Orthorhombic WCoRh7 from first principles

WCoRh7 was derived from WRh8 (I4/mmm; itself a constructed crystal) by replacing 12.5% of the Rh by Co in an ordered pattern.

The geometry is from r2SCAN (500 eV cutoff) under symmetry constraints. Values from the hybrid HSE06 and PBEsol follow a separate relaxation.

Computing times, on virtual CPUs of a shared AMD EPYC server
Method | k-points | One run
r2SCAN | 9×9×9 | 2.4 min on 4 CPUs
PBEsol | 9×9×9 | 2.1 min on 2 CPUs
r2SCAN+rVV10 | 9×9×9 | 2.7 min on 2 CPUs
HSE06 | 9×9×9 | 2.7 min on 16 CPUs
PBEsol+DMFT (w2dynamics) | 10×10×10 | not given
One run is the wall time to compute the 9-atom cell from scratch, at fixed geometry with those k-points, plus any analysis of its bands, orbitals and charges, which differs between methods. DMFT's k-points and times are for primitive cells, which can have fewer atoms, and one run covers its bands and all the iterations of its loop.

r2SCAN tends to overstate a metal's moments. HSE06 tends to make a metal's bands too wide and its moments too large, so a GGA is often nearer to measurement. The density of states is a broadened average over interpolated bands, and can be 20% or more from the value at the Fermi level itself. Bulk WCoRh7 was computed with parallel spins. At its relaxed geometry under PBEsol, one antiparallel start ends within 15 meV per magnetic atom, so the true order is left open. That test may not hold for r2SCAN, which finds much larger moments.

{"space_group": "Fmm2 (No. 42)", "abc_angstrom": [3.801, 11.356, 11.391], "angles": [90, 90, 90], "sites": [["Co", "4a", 0, 0, 0.6642], ["Rh", "4a", 0, 0, 0.3347], ["Rh", "8c", 0, 0.3385, 0.0018], ["Rh", "8c", 0, 0.3345, 0.3337], ["Rh", "8c", 0, 0.1633, 0.1657], ["W", "4a", 0, 0, 0.9989]]}

Property | Method and value
Spin moment per atom (μB) | r2SCAN gives 0.16, HSE06 gives 0.14, PBEsol gives 0.10
Volume per atom (Å³) | r2SCAN gives 13.66, HSE06 gives 13.64, PBEsol gives 13.36
Density of states within 0.4 eV of E_F (states/eV per atom) | r2SCAN gives 0.97, HSE06 gives 0.60, PBEsol gives 1.12

It has no band gap in r2SCAN, and the states at the Fermi level are mainly Rh d. It has none in HSE06 either. Dynamical mean-field theory (PBEsol+DMFT in w2dynamics; U = 7.3 eV and J = 0.88 eV on Co d; U = 4.5 eV and J = 0.67 eV on Rh d) describes the paramagnet at 600 K. Such results depend on U and J. The paramagnet is a Fermi liquid. It has a mass enhancement of 1.4 and no large unscreened d moment.

At 0 K, the machine-learned potential MACE-MPA-0 finds no imaginary vibration in a supercell of 72 atoms.